Relaxed point defects in Li3Ga2N3 (P3m1)

Each is one defect in a periodic cell, named by the atoms that it adds and removes. Nearby atoms may have rearranged, and its site needn't be the most stable one. Unless it was free, the lattice is the bulk crystal's, which may come from another functional.

Li in place of one Ga atom (Ga23Li37N36, charge -2), loosely relaxed in r2SCAN:
96
Lattice="6.6134 0 -8.1393 -3.3067 5.7273 -8.1393 3.3067 5.7273 8.1393" pbc="T T T"
N 3.276 5.703 -16.13
Li 3.276 5.708 -14.085
Li 4.85 6.616 -11.715
Li 3.313 4.116 -11.631
Li 1.904 6.541 -11.636
N 1.577 4.733 -10.892
N 5.035 4.748 -10.871
N 3.317 7.705 -10.88
Ga 5.043 2.917 -10.156
Ga -0.013 5.647 -10.148
Ga 4.929 8.601 -10.135
Li 3.357 5.766 -9.935
N 4.963 2.836 -8.186
N 1.673 2.877 -8.187
N 0.003 5.752 -8.197
N 4.955 8.572 -8.154
N 3.34 5.711 -7.991
Ga 4.964 0.924 -7.596
Ga 3.331 3.837 -7.598
Ga 6.665 3.794 -7.584
Ga -0.003 3.877 -7.584
Ga 4.957 6.66 -7.577
Ga 3.257 9.516 -7.584
Ga 6.595 9.557 -7.578
Ga -1.682 6.663 -7.517
Ga 1.683 6.665 -7.516
Li 1.601 2.918 -6.092
Li 5.033 2.881 -6.091
Li 6.633 5.652 -6.078
Li 4.884 8.612 -6.078
Li 0.001 5.778 -5.958
Li 1.608 8.567 -5.958
Li 3.337 5.709 -5.946
N 0.005 3.844 -5.672
N 6.632 3.802 -5.672
N 3.282 9.539 -5.672
N 4.877 0.976 -5.558
N 3.33 3.735 -5.558
N -1.672 6.669 -5.576
N 1.673 6.673 -5.576
N 5.041 6.704 -5.539
N 6.592 9.464 -5.539
Li 6.629 1.94 -4.913
Li 5.042 4.723 -4.881
Li -1.612 4.77 -4.909
Li 1.618 4.771 -4.914
Li 3.287 7.674 -4.908
Li 4.875 10.455 -4.881
Ga 3.306 1.909 -4.823
Li 0.001 7.637 -4.791
Ga 6.613 7.636 -4.81
Li 6.647 3.788 -3.688
Li 0.008 3.864 -3.688
Li 3.262 9.53 -3.688
Li 1.764 6.619 -3.575
Li -0.003 9.668 -3.576
Li 3.301 4.104 -3.498
Li 4.696 6.537 -3.492
N 3.305 1.908 -2.791
N 0.003 1.993 -2.755
N 5.03 4.728 -2.753
N 6.614 7.635 -2.772
N 1.586 4.748 -2.739
N 8.206 4.72 -2.733
N 3.291 7.713 -2.734
N 1.707 10.454 -2.739
N -0.001 7.635 -2.647
Ga 1.588 2.915 -2.008
Ga 5.035 2.895 -2.009
Ga 6.616 5.63 -2.018
Ga 0.006 5.697 -1.995
Ga 1.676 8.611 -1.996
Ga 4.873 8.636 -2.018
Li 3.247 5.751 -1.796
N 1.673 2.846 -0.057
N 4.936 2.85 -0.057
N 0.016 5.734 -0.015
N 6.591 5.738 -0.048
N 1.64 8.601 -0.015
N 3.303 5.764 0.148
Ga 4.932 6.693 0.542
Ga 3.305 3.853 0.622
Ga 1.673 6.69 0.562
Li 6.592 5.655 2.047
Li 1.71 8.645 2.06
Li 1.696 2.836 2.181
Li 3.306 5.763 2.194
N 3.305 3.841 2.563
N 1.594 6.741 2.6
N 5.02 6.744 2.581
Li 1.63 4.738 3.232
Li 4.978 4.744 3.227
Li 3.309 7.733 3.259
Li 1.91 6.525 4.648
Li 4.712 6.532 4.642
Li 3.315 5.664 6.344

Li in place of one Ga atom (Ga23Li37N36, charge -1, atomic moments summing to 0.7 μB), loosely relaxed in r2SCAN:
96
Lattice="6.6134 0 -8.1393 -3.3067 5.7273 -8.1393 3.3067 5.7273 8.1393" pbc="T T T"
N 3.281 5.709 -16.126
Li 3.264 5.714 -14.09
Li 4.847 6.619 -11.697
Li 3.308 4.113 -11.621
Li 1.901 6.537 -11.629
N 1.574 4.73 -10.889
N 5.034 4.75 -10.874
N 3.319 7.703 -10.88
Ga 5.038 2.917 -10.157
Ga -0.013 5.645 -10.155
Ga 4.927 8.602 -10.134
Li 3.359 5.763 -9.932
N 4.96 2.838 -8.187
N 0.003 5.752 -8.197
N 4.961 8.571 -8.155
N 3.336 5.713 -7.986
Ga 4.96 0.928 -7.598
Ga 3.329 3.835 -7.6
Ga 6.649 3.8 -7.594
Ga -0.003 3.871 -7.604
Ga -1.685 6.665 -7.552
Ga 1.688 6.668 -7.551
Ga 4.959 6.662 -7.576
Ga 3.271 9.519 -7.593
Ga 6.595 9.559 -7.579
Li 1.606 2.924 -6.099
Li 5.027 2.885 -6.092
Li 6.629 5.655 -6.082
Li 4.89 8.615 -6.079
Li 0 5.799 -5.99
Li 1.617 8.585 -5.993
Li 3.349 5.713 -5.95
N 6.635 3.798 -5.675
N 0.006 3.863 -5.675
N 3.276 9.532 -5.673
N 4.874 0.977 -5.556
N 3.321 3.739 -5.555
N -1.659 6.68 -5.585
N 1.663 6.681 -5.583
N 5.045 6.706 -5.536
N 6.601 9.469 -5.536
Li 6.616 1.938 -4.899
Li 5.042 4.72 -4.87
Li -1.618 4.761 -4.886
Li 1.628 4.759 -4.892
Li 3.303 7.668 -4.893
Li 4.876 10.452 -4.87
Ga 3.304 1.908 -4.822
Li 0.003 7.615 -4.768
Ga 6.615 7.637 -4.804
Li 6.648 3.787 -3.681
Li 0.006 3.87 -3.676
Li 3.264 9.525 -3.68
Li 1.769 6.619 -3.556
Li -0.003 9.665 -3.558
Li 3.307 4.101 -3.489
Li 4.705 6.535 -3.482
N 3.304 1.907 -2.791
N 0.001 2.001 -2.758
N 6.614 7.635 -2.769
N 5.033 4.725 -2.747
N 8.209 4.719 -2.734
N 1.587 4.75 -2.738
N 3.291 7.709 -2.731
N 1.704 10.452 -2.738
N 0 7.636 -2.65
Ga 1.587 2.913 -2.018
Ga 5.039 2.892 -2.016
Ga 6.62 5.629 -2.017
Ga 0.004 5.697 -1.995
Ga 1.68 8.61 -1.996
Ga 4.874 8.633 -2.018
Li 3.253 5.747 -1.794
N 1.667 2.845 -0.061
N 4.939 2.85 -0.059
N 0.017 5.736 -0.016
N 6.59 5.735 -0.045
N 1.642 8.597 -0.014
N 4.975 8.601 -0.045
N 3.303 5.748 0.156
Ga 4.934 6.69 0.538
Ga 3.301 3.841 0.579
Ga 1.673 6.688 0.561
Li 6.593 5.658 2.043
Li 1.679 2.857 2.144
Li 1.705 8.654 2.054
Li 3.305 5.772 2.192
N 3.303 3.821 2.547
N 1.604 6.741 2.603
N 5.009 6.741 2.584
Li 1.622 4.734 3.246
Li 4.987 4.738 3.244
Li 3.309 7.73 3.275
Li 1.907 6.528 4.659
Li 4.71 6.532 4.652
Li 3.31 5.654 6.346

Ga in place of one N atom (Ga25Li36N35, charge +2), loosely relaxed in r2SCAN:
96
Lattice="6.6134 0 -8.1393 -3.3067 5.7273 -8.1393 3.3067 5.7273 8.1393" pbc="T T T"
N 3.345 5.708 -16.092
Li 3.34 5.706 -14.051
Li 1.917 6.468 -11.66
Li 3.321 4.065 -11.605
Li 4.691 6.564 -11.624
N 1.58 4.716 -10.865
N 5.021 4.763 -10.867
N 3.238 7.744 -10.862
Ga 5.057 2.939 -10.144
Ga -0.025 5.602 -10.148
Ga 4.85 8.658 -10.121
Li 3.306 5.693 -9.875
N 1.707 2.847 -8.17
N 4.979 2.846 -8.169
N 0.014 5.727 -8.181
N 5.001 8.562 -8.175
N 1.673 8.509 -8.119
N 3.343 5.705 -7.923
Ga 0.032 3.814 -7.602
Ga 3.347 3.819 -7.568
Ga 6.625 3.819 -7.591
Ga -1.649 6.658 -7.568
Ga 4.972 6.667 -7.572
Ga 3.346 9.512 -7.581
Ga 6.638 9.553 -7.578
Ga 5.046 0.939 -7.54
Ga 1.685 6.615 -7.542
Li 1.625 2.898 -6.068
Li 5.036 2.854 -6.065
Li -0.01 5.655 -6.074
Li 6.661 5.668 -6.069
Li 1.729 8.601 -6.062
Li 4.938 8.61 -6.073
Li 3.295 5.733 -5.911
N 0.026 3.815 -5.682
N 6.604 3.831 -5.651
N 3.329 9.516 -5.666
N 6.651 9.463 -5.557
N 4.933 0.966 -5.523
N 3.331 3.722 -5.508
N -1.591 6.719 -5.533
N 1.59 6.702 -5.535
N 5.072 6.709 -5.514
Li 4.995 4.753 -5.089
Li 6.604 1.979 -4.865
Li -1.58 4.741 -4.867
Li 1.582 4.738 -4.909
Li 3.32 7.703 -4.906
Li 4.929 10.426 -4.881
Ga 3.327 1.846 -4.822
Ga -0.013 7.631 -4.814
Ga 6.685 7.662 -4.832
Li 0.005 3.824 -3.69
Li 6.608 3.827 -3.65
Li 3.314 9.528 -3.687
Li 1.898 6.536 -3.617
Li 1.439 0.817 -3.471
Li 3.146 3.918 -3.52
Li 4.815 6.761 -3.523
N 3.221 1.78 -2.791
N -0.034 7.659 -2.769
N 6.698 7.759 -2.799
N 0.005 2 -2.74
N 1.568 4.756 -2.725
N 8.152 4.772 -2.735
N 3.294 7.695 -2.723
N 1.697 10.443 -2.745
Ga 4.856 2.634 -1.955
Ga 1.553 2.884 -1.977
Ga -0.056 5.677 -2.021
Ga 6.765 5.911 -1.956
Ga 1.674 8.659 -2.025
Ga 4.902 8.655 -1.979
Ga 4.495 5.038 -1.763
Li 2.494 6.178 -1.635
N 1.674 8.549 -0.054
N 1.676 2.844 -0.024
N 3.457 5.644 0.007
N 0.047 5.745 -0.04
N 6.705 5.737 0.021
Ga 3.318 3.737 0.6
Ga 1.684 6.683 0.605
Ga 5.051 6.703 0.595
Li 1.754 8.644 2.049
Li 1.576 2.884 2.078
Li 6.661 5.619 2.068
Li 3.374 5.691 2.208
N 3.307 3.747 2.592
N 1.667 6.698 2.564
N 5.039 6.694 2.576
Li 3.355 7.709 3.242
Li 1.601 4.735 3.257
Li 5.042 4.719 3.27
Li 3.28 4.092 4.648
Li 1.97 6.558 4.609
Li 3.33 5.738 6.385

Ga in place of one N atom (Ga25Li36N35, charge +4), loosely relaxed in r2SCAN:
96
Lattice="6.6134 0 -8.1393 -3.3067 5.7273 -8.1393 3.3067 5.7273 8.1393" pbc="T T T"
N 3.303 5.712 -16.142
Li 3.309 5.648 -14.209
Li 3.297 5.688 -11.863
Li 3.271 3.754 -11.624
Li 1.574 6.674 -11.551
Li 5.018 6.673 -11.559
N 3.303 7.725 -11.068
N 1.64 4.796 -10.916
N 4.957 4.791 -10.922
Ga 5.027 2.924 -10.206
Ga 4.969 8.691 -10.163
Ga -0.024 5.632 -10.141
Li 3.29 5.629 -9.814
N 1.654 2.908 -8.205
N 4.935 2.888 -8.219
N -0.022 5.78 -8.192
N 4.965 8.566 -8.228
N 3.275 5.776 -7.954
Ga 6.623 3.79 -7.875
Ga 5.003 0.965 -7.692
Ga -1.696 6.682 -7.707
Ga -0.034 3.843 -7.613
Ga 3.247 3.898 -7.62
Ga 1.638 6.722 -7.601
Ga 4.933 6.673 -7.606
Ga 6.611 9.528 -7.626
Ga 3.332 9.583 -7.634
Li 4.921 2.978 -6.251
Li 6.618 5.607 -6.168
Li 1.572 2.95 -6.114
Li -0.05 5.713 -6.098
Li 4.9 8.608 -6.104
Li 1.732 8.674 -6.13
Li 3.27 5.778 -5.957
N -0.028 3.856 -5.703
N 3.328 9.585 -5.721
N 3.322 3.806 -5.577
N 5.041 6.663 -5.582
N 1.55 6.766 -5.576
N 5.008 1.094 -5.518
N -1.702 6.814 -5.519
N 6.607 9.47 -5.545
Ga 6.616 2.134 -4.941
Li -1.597 4.692 -4.905
Li 1.566 4.792 -4.92
Ga 6.619 7.574 -4.885
Li 3.294 7.733 -4.899
Li 4.888 10.428 -4.912
Ga 3.261 2.012 -4.838
Li 4.887 4.815 -4.804
Ga 0.046 7.732 -4.84
Li 0.001 3.847 -3.725
Li 3.297 9.573 -3.72
Li 1.421 0.829 -3.513
Li 6.621 3.954 -3.492
Li 3.267 4.17 -3.485
Li 1.889 6.578 -3.508
Li 4.739 6.617 -3.486
N -0.002 2.017 -2.757
N 3.297 1.967 -2.796
N 1.573 4.766 -2.757
N 5.039 4.784 -2.756
N 8.205 4.766 -2.752
N 6.62 7.638 -2.8
N 0.006 7.671 -2.794
N 3.308 7.752 -2.767
N 1.732 10.482 -2.747
Ga 1.594 2.926 -2.081
Ga 4.963 2.979 -2.035
Ga 0.018 5.654 -2.033
Ga 6.619 5.741 -2.001
Ga 1.738 8.65 -2.019
Ga 4.849 8.665 -2.009
Li 3.313 5.809 -1.789
N 1.689 2.875 -0.086
N 4.97 2.887 -0.1
N 0.001 5.709 -0.053
N 1.628 8.575 -0.063
N 6.639 5.795 -0.049
N 3.344 5.775 0.148
Ga 3.368 3.905 0.485
Ga 1.692 6.677 0.526
Ga 4.969 6.732 0.536
Li 1.706 2.963 1.875
Li 6.654 5.719 2.034
Li 1.707 8.607 2.033
Li 3.346 5.768 2.167
N 3.3 3.796 2.546
N 1.58 6.654 2.557
N 5.062 6.767 2.568
Li 5.047 4.785 3.214
Li 3.315 7.725 3.235
Li 1.739 4.796 3.327
Li 1.893 6.586 4.645
Li 3.365 4.131 4.655
Li 3.317 5.745 6.331

Ga in place of one N atom (Ga25Li36N35, charge -2), loosely relaxed in r2SCAN:
96
Lattice="6.6134 0 -8.1393 -3.3067 5.7273 -8.1393 3.3067 5.7273 8.1393" pbc="T T T"
Li 3.298 5.692 -14.051
Li 3.33 4.06 -11.607
Li 1.902 6.546 -11.635
Li 4.734 6.516 -11.598
N 1.611 4.721 -10.883
N 3.321 7.703 -10.867
N 5.023 4.719 -10.844
Ga 5.07 2.881 -10.149
Ga 0.022 5.67 -10.14
Ga 4.9 8.618 -10.149
Li 3.31 5.715 -9.901
N 4.862 2.821 -8.191
N 0.091 5.628 -8.177
N 6.583 5.833 -8.186
N 1.777 8.58 -8.168
N 4.988 8.559 -8.178
N 3.316 5.72 -7.952
N 6.579 11.32 -7.931
Ga 5.011 0.926 -7.588
Ga 0.033 3.771 -7.623
Ga 3.297 3.829 -7.594
Ga 6.544 3.869 -7.595
Ga 1.677 6.679 -7.581
Ga 4.936 6.683 -7.586
Ga 3.367 9.537 -7.602
Ga 6.61 9.483 -7.576
Ga -1.668 6.495 -7.531
Li 5.036 2.887 -6.104
Li 0.028 5.649 -6.072
Li 6.61 5.664 -6.08
Li 1.747 8.616 -6.062
Li 4.919 8.606 -6.056
Li 1.613 2.892 -6.049
Li 3.314 5.725 -5.935
N -0.002 3.797 -5.712
N 3.344 9.546 -5.665
N 4.942 0.969 -5.582
N 3.318 3.742 -5.562
N 6.573 3.842 -5.617
N 1.601 6.734 -5.563
N 5.013 6.714 -5.53
N 6.626 9.434 -5.523
N -1.58 6.643 -5.435
Ga 3.372 1.888 -4.855
Li 6.634 1.969 -4.877
Li -1.614 4.727 -4.902
Li 5.022 4.742 -4.883
Li 1.595 4.761 -4.931
Li 3.325 7.705 -4.876
Li 4.924 10.453 -4.869
Ga -0.004 7.647 -4.807
Ga 6.618 7.61 -4.8
Li -0.089 3.867 -3.778
Li 6.598 3.813 -3.665
Li 3.324 9.552 -3.666
Li 3.338 4.128 -3.539
Li 4.716 6.533 -3.463
Li 8.477 6.502 -3.528
Li 1.883 6.587 -3.532
Li 0.017 9.838 -3.45
N -0.083 1.973 -2.963
N 1.543 4.809 -2.964
N 3.43 1.847 -2.909
N 6.6 7.608 -2.772
N 0.014 7.651 -2.758
N 5.016 4.732 -2.712
N 8.197 4.728 -2.718
N 3.308 7.717 -2.74
N 1.745 10.47 -2.715
Ga 1.545 2.926 -2.365
Ga 5.018 2.89 -1.997
Ga 0.024 5.624 -2.014
Ga 6.612 5.638 -1.996
Ga 1.725 8.63 -2.002
Ga 4.904 8.622 -2.013
Li 3.282 5.665 -1.739
Ga 1.757 2.804 -0.247
N 5.001 8.573 -0.055
N 6.639 5.733 -0.036
N 1.653 8.559 -0.042
N 3.386 5.83 0.221
Ga 3.454 3.935 0.623
Ga 1.681 6.653 0.56
Ga 5.008 6.712 0.569
Li 6.647 5.645 2.045
Li 1.712 8.603 2.047
Li 1.591 2.888 2.052
Li 3.334 5.75 2.246
N 1.582 6.696 2.579
N 5.072 6.717 2.591
N 3.379 3.786 2.708
Li 3.284 7.698 3.212
Li 1.599 4.712 3.251
Li 5.059 4.728 3.271
Li 4.723 6.5 4.599
Li 3.366 5.783 6.398

Ga in place of one N atom (Ga25Li36N35, charge -4), loosely relaxed in r2SCAN:
96
Lattice="6.6134 0 -8.1393 -3.3067 5.7273 -8.1393 3.3067 5.7273 8.1393" pbc="T T T"
N 3.335 5.684 -16.148
Li 3.322 5.703 -14.144
Li 3.372 3.959 -11.561
Li 1.905 6.492 -11.627
Li 4.78 6.577 -11.621
N 1.626 4.66 -10.886
N 5.026 4.791 -10.911
N 3.354 7.654 -10.797
Ga 0.063 5.639 -10.168
Ga 4.919 8.648 -10.136
Ga 5.336 3.131 -9.874
Li 3.334 5.704 -9.936
N 4.473 2.557 -8.307
N 0.059 5.635 -8.194
N 1.731 8.54 -8.169
N 4.965 8.625 -8.179
N 3.275 5.69 -7.989
Ga 6.613 3.997 -7.876
Ga 4.947 0.838 -7.653
Ga 0 3.782 -7.594
Ga 3.217 3.79 -7.607
Ga -1.605 6.589 -7.64
Ga 1.65 6.655 -7.601
Ga 4.882 6.704 -7.616
Ga 3.312 9.516 -7.607
Ga 6.624 9.533 -7.601
Li 4.887 2.753 -6.356
Li 6.587 5.877 -6.259
Li 0.04 5.627 -6.067
Li 1.74 8.603 -6.082
Li 4.901 8.647 -6.1
Li 1.57 2.839 -6.039
Li 3.307 5.689 -5.983
N 0.004 3.799 -5.658
Ga 6.617 3.82 -5.678
N 3.31 9.527 -5.662
N 4.889 0.858 -5.615
N -1.531 6.634 -5.571
N 1.597 6.703 -5.559
N 4.936 6.78 -5.592
N 6.611 9.466 -5.557
N 3.231 3.696 -5.548
Li -1.605 4.75 -4.871
Li 1.623 4.716 -4.87
Ga -0.011 7.664 -4.852
Li 3.301 7.693 -4.901
Li 4.933 10.433 -4.88
Li 6.625 1.758 -4.846
Ga 3.384 1.854 -4.847
Li 4.809 4.758 -4.765
Ga 6.551 7.603 -4.821
Li 0.001 3.823 -3.711
Li 3.32 9.528 -3.692
Li 6.596 3.797 -3.475
Li 4.697 6.529 -3.49
Li 1.871 6.563 -3.521
Li 0.013 9.815 -3.485
Li 1.525 0.946 -3.397
Li 3.208 3.887 -3.37
Li 8.376 6.718 -3.335
N 3.5 1.762 -2.879
N 6.423 7.516 -2.861
N 0.006 1.986 -2.756
N 1.585 4.793 -2.771
N 0.002 7.715 -2.829
N 3.262 7.702 -2.757
N 4.938 4.675 -2.65
N 1.747 10.483 -2.745
N 8.21 4.783 -2.649
Ga 5.008 2.804 -1.998
Ga 0.006 5.712 -2.007
Ga 6.538 5.661 -2.003
Ga 4.891 8.558 -2.027
Ga 1.719 8.65 -2.024
Li 3.276 5.702 -1.793
Ga 1.259 3.132 -1.72
N 2.168 2.568 -0.173
N -0.014 6.151 -0.15
N 4.878 8.536 -0.053
N 1.66 8.626 -0.058
N 6.554 5.646 -0.04
N 3.311 5.731 0.162
Ga 3.395 3.831 0.527
Ga 1.692 6.719 0.547
Ga 4.958 6.66 0.552
Li 1.75 2.793 1.79
Li 6.595 5.613 2.041
Li 1.701 8.65 2.097
Li 3.297 5.719 2.176
N 3.388 3.757 2.581
N 5.032 6.691 2.591
N 1.609 6.811 2.599
Li 5.026 4.759 3.278
Li 3.293 7.666 3.301
Li 1.716 4.918 3.385
Li 3.316 5.753 6.326

Ga in place of one N atom (Ga25Li36N35, charge +3, atomic moments summing to 0.7 μB), loosely relaxed in r2SCAN:
96
Lattice="6.6134 0 -8.1393 -3.3067 5.7273 -8.1393 3.3067 5.7273 8.1393" pbc="T T T"
N 3.338 5.71 -16.093
Li 3.339 5.697 -14.054
Li 1.926 6.446 -11.688
Li 3.321 4.056 -11.617
Li 4.693 6.552 -11.637
N 1.587 4.71 -10.87
N 5.018 4.751 -10.867
N 3.25 7.743 -10.874
Ga 5.068 2.928 -10.135
Ga -0.009 5.596 -10.137
Ga 4.873 8.641 -10.123
Li 3.311 5.664 -9.878
N 4.98 2.842 -8.169
N 1.706 2.855 -8.164
N 0.015 5.726 -8.179
N 5.002 8.561 -8.18
N 1.651 8.544 -8.141
N 3.331 5.708 -7.93
Ga 0.026 3.813 -7.598
Ga 3.349 3.822 -7.573
Ga 6.624 3.825 -7.592
Ga -1.649 6.654 -7.565
Ga 4.963 6.665 -7.576
Ga 3.349 9.507 -7.587
Ga 6.636 9.555 -7.575
Ga 5.043 0.941 -7.541
Ga 1.676 6.616 -7.541
Li 1.626 2.915 -6.061
Li 5.035 2.859 -6.074
Li -0.017 5.658 -6.073
Li 6.656 5.662 -6.072
Li 1.722 8.61 -6.06
Li 4.936 8.606 -6.077
Li 3.294 5.737 -5.918
N 0.026 3.821 -5.679
N 6.602 3.827 -5.654
N 3.326 9.517 -5.678
N 6.647 9.455 -5.552
N 4.926 0.963 -5.536
N 3.333 3.731 -5.512
N -1.596 6.716 -5.53
N 1.588 6.713 -5.542
N 5.066 6.706 -5.52
Li 4.993 4.754 -5.107
Li 6.602 1.971 -4.883
Li -1.58 4.737 -4.868
Li 1.582 4.748 -4.916
Li 3.316 7.704 -4.92
Li 4.927 10.417 -4.894
Ga 3.335 1.861 -4.829
Ga -0.018 7.63 -4.815
Ga 6.678 7.649 -4.839
Li 0.011 3.823 -3.692
Li 6.62 3.813 -3.673
Li 3.322 9.526 -3.693
Li 1.905 6.537 -3.62
Li 1.449 0.826 -3.48
Li 3.149 3.934 -3.537
Li 4.805 6.755 -3.541
N 3.259 1.831 -2.78
N -0.029 7.657 -2.767
N 6.668 7.703 -2.789
N 1.715 10.449 -2.752
N 0.015 1.996 -2.738
N 1.588 4.759 -2.708
N 8.154 4.759 -2.747
N 3.303 7.682 -2.708
Ga 1.553 2.892 -1.965
Ga -0.062 5.672 -2.014
Ga 1.68 8.667 -2.016
Ga 4.896 8.655 -1.969
Ga 4.912 2.558 -1.931
Ga 6.862 5.903 -1.931
Ga 4.421 5.085 -1.681
Li 2.433 6.219 -1.608
N 1.667 8.549 -0.051
N 1.666 2.84 -0.018
N 3.444 5.651 0.019
N 6.663 5.736 -0.002
N 0.043 5.753 -0.039
Ga 3.287 3.74 0.626
Ga 1.67 6.692 0.621
Ga 5.035 6.728 0.62
Li 1.567 2.877 2.085
Li 6.653 5.621 2.07
Li 1.753 8.649 2.058
Li 3.371 5.698 2.217
N 3.304 3.75 2.598
N 1.665 6.698 2.569
N 5.042 6.701 2.586
Li 1.601 4.732 3.246
Li 3.359 7.719 3.239
Li 5.045 4.722 3.27
Li 3.292 4.093 4.641
Li 1.997 6.556 4.583
Li 3.363 5.749 6.388

Ga in place of one N atom (Ga25Li36N35, charge +1, atomic moments summing to 0.6 μB), loosely relaxed in r2SCAN:
96
Lattice="6.6134 0 -8.1393 -3.3067 5.7273 -8.1393 3.3067 5.7273 8.1393" pbc="T T T"
N 3.349 5.717 -16.081
Li 3.342 5.711 -14.039
Li 3.312 4.069 -11.599
Li 1.922 6.48 -11.649
Li 4.707 6.552 -11.623
N 1.579 4.729 -10.862
N 5.004 4.759 -10.862
N 3.28 7.704 -10.861
Ga 5.05 2.937 -10.14
Ga -0.029 5.616 -10.147
Ga 4.869 8.648 -10.126
Li 3.312 5.701 -9.877
N 4.985 2.852 -8.16
N 0.014 5.716 -8.172
N 4.996 8.568 -8.174
N 1.663 8.469 -8.09
N 3.339 5.694 -7.915
Ga 0.022 3.803 -7.604
Ga 3.344 3.81 -7.562
Ga 6.624 3.826 -7.581
Ga -1.642 6.662 -7.564
Ga 4.962 6.671 -7.567
Ga 3.326 9.525 -7.599
Ga 6.63 9.558 -7.575
Ga 5.049 0.952 -7.521
Ga 1.685 6.604 -7.523
Li 1.616 2.884 -6.076
Li -0.018 5.648 -6.064
Li 6.648 5.672 -6.071
Li 1.726 8.595 -6.069
Li 4.928 8.621 -6.076
Li 5.032 2.876 -6.041
Li 3.304 5.723 -5.89
N 0.014 3.806 -5.683
N 3.322 9.53 -5.674
N 6.605 3.837 -5.636
N 6.644 9.466 -5.551
N 4.941 0.978 -5.503
N 3.315 3.716 -5.515
N -1.586 6.721 -5.53
N 1.588 6.689 -5.516
N 5.062 6.725 -5.524
Li 4.982 4.77 -5.003
Li 6.614 1.982 -4.851
Li -1.589 4.731 -4.865
Li 1.564 4.73 -4.903
Li 3.302 7.722 -4.902
Li 4.923 10.436 -4.873
Ga 3.323 1.851 -4.809
Ga -0.007 7.633 -4.805
Ga 6.675 7.656 -4.826
Li -0.015 3.817 -3.685
Li 3.298 9.553 -3.687
Li 6.618 3.826 -3.618
Li 1.905 6.527 -3.601
Li 1.43 0.819 -3.472
Li 3.109 3.953 -3.528
Li 4.755 6.78 -3.532
N 3.228 1.784 -2.776
N -0.034 7.659 -2.765
N 6.702 7.754 -2.791
N -0.002 1.991 -2.735
N 1.51 4.742 -2.732
N 8.205 4.762 -2.737
N 3.265 7.766 -2.742
N 1.686 10.464 -2.737
Ga 1.543 2.893 -1.975
Ga 4.612 4.966 -2.014
Ga -0.057 5.67 -2.015
Ga 1.674 8.667 -2.024
Ga 4.881 8.664 -1.982
Ga 4.922 2.651 -1.931
Ga 6.789 5.86 -1.938
Li 2.647 6.102 -1.716
N 1.658 8.559 -0.052
N 1.675 2.846 -0.02
N 3.445 5.649 0.008
N 0.03 5.746 -0.035
N 6.73 5.765 0.043
N 5.008 8.568 -0.034
Ga 3.337 3.76 0.569
Ga 1.691 6.672 0.572
Ga 5.038 6.674 0.566
Li 1.741 8.629 2.039
Li 1.585 2.894 2.078
Li 6.665 5.633 2.063
Li 3.366 5.692 2.193
N 3.311 3.744 2.586
N 1.657 6.697 2.556
N 5.037 6.694 2.573
Li 3.345 7.701 3.239
Li 1.605 4.738 3.26
Li 5.036 4.728 3.256
Li 3.298 4.098 4.639
Li 1.964 6.553 4.612
Li 3.328 5.733 6.385

Ga in place of one N atom (Ga25Li36N35, charge -1, atomic moments summing to 0.8 μB), loosely relaxed in r2SCAN:
96
Lattice="6.6134 0 -8.1393 -3.3067 5.7273 -8.1393 3.3067 5.7273 8.1393" pbc="T T T"
Li 3.277 5.681 -14.041
Li 3.318 4.069 -11.615
Li 1.897 6.546 -11.622
Li 4.72 6.518 -11.607
N 1.602 4.729 -10.876
N 3.314 7.709 -10.88
N 5.018 4.723 -10.848
Ga 5.034 2.88 -10.161
Ga 0.011 5.651 -10.125
Ga 4.897 8.619 -10.15
Li 3.305 5.716 -9.899
N 4.86 2.822 -8.198
N 0.079 5.631 -8.165
N 6.588 5.824 -8.2
N 1.788 8.579 -8.166
N 4.989 8.557 -8.182
N 3.32 5.718 -7.952
N 6.568 11.32 -7.921
Ga 6.487 3.884 -7.655
Ga 5.001 0.921 -7.581
Ga 0.03 3.766 -7.618
Ga 3.289 3.834 -7.589
Ga 1.679 6.675 -7.581
Ga 4.936 6.686 -7.586
Ga 3.374 9.542 -7.595
Ga 6.609 9.48 -7.573
Ga -1.678 6.461 -7.498
Li 5.03 2.876 -6.108
Li 0.036 5.643 -6.067
Li 6.629 5.665 -6.106
Li 1.758 8.606 -6.056
Li 4.921 8.603 -6.05
Li 1.613 2.894 -6.05
Li 3.318 5.728 -5.934
N -0.001 3.796 -5.707
N 6.605 3.822 -5.694
N 3.345 9.543 -5.662
N 4.927 0.978 -5.556
N 3.326 3.746 -5.556
N 1.607 6.726 -5.559
N 5.027 6.704 -5.538
N 6.624 9.432 -5.524
N -1.581 6.643 -5.441
Li 6.629 1.958 -4.888
Li -1.626 4.728 -4.914
Li 5.039 4.743 -4.909
Li 1.6 4.758 -4.932
Li 3.335 7.703 -4.874
Li 4.913 10.45 -4.86
Ga 3.354 1.9 -4.836
Ga 0.011 7.633 -4.801
Ga 6.626 7.607 -4.806
Li -0.117 3.887 -3.788
Li 6.615 3.811 -3.682
Li 3.319 9.547 -3.663
Li 3.353 4.157 -3.543
Li 4.731 6.538 -3.47
Li 1.899 6.591 -3.53
Li 0.016 9.823 -3.455
N -0.072 1.975 -2.927
N 1.549 4.816 -2.945
N 3.362 1.888 -2.849
N 0.011 7.645 -2.76
N 6.606 7.613 -2.775
N 5.033 4.734 -2.729
N 8.199 4.724 -2.73
N 3.313 7.714 -2.737
N 1.737 10.464 -2.71
Ga 1.51 2.968 -2.418
Ga 5.034 2.904 -1.992
Ga 6.621 5.639 -1.997
Ga 0.01 5.655 -2.027
Ga 1.727 8.626 -1.997
Ga 4.901 8.625 -2.007
Li 3.304 5.701 -1.74
Ga 1.759 2.794 -0.209
N 6.642 5.736 -0.035
N 1.652 8.555 -0.039
N 5.001 8.574 -0.049
N 3.394 5.83 0.217
Ga 3.504 3.946 0.62
Ga 1.693 6.654 0.558
Ga 5.013 6.712 0.572
Li 1.714 8.601 2.049
Li 1.622 2.865 2.075
Li 6.641 5.648 2.062
Li 3.342 5.75 2.241
N 1.593 6.694 2.581
N 5.068 6.72 2.602
N 3.376 3.772 2.688
Li 1.615 4.716 3.233
Li 3.294 7.698 3.217
Li 5.057 4.722 3.272
Li 1.873 6.497 4.613
Li 4.717 6.489 4.613
Li 3.348 5.747 6.405
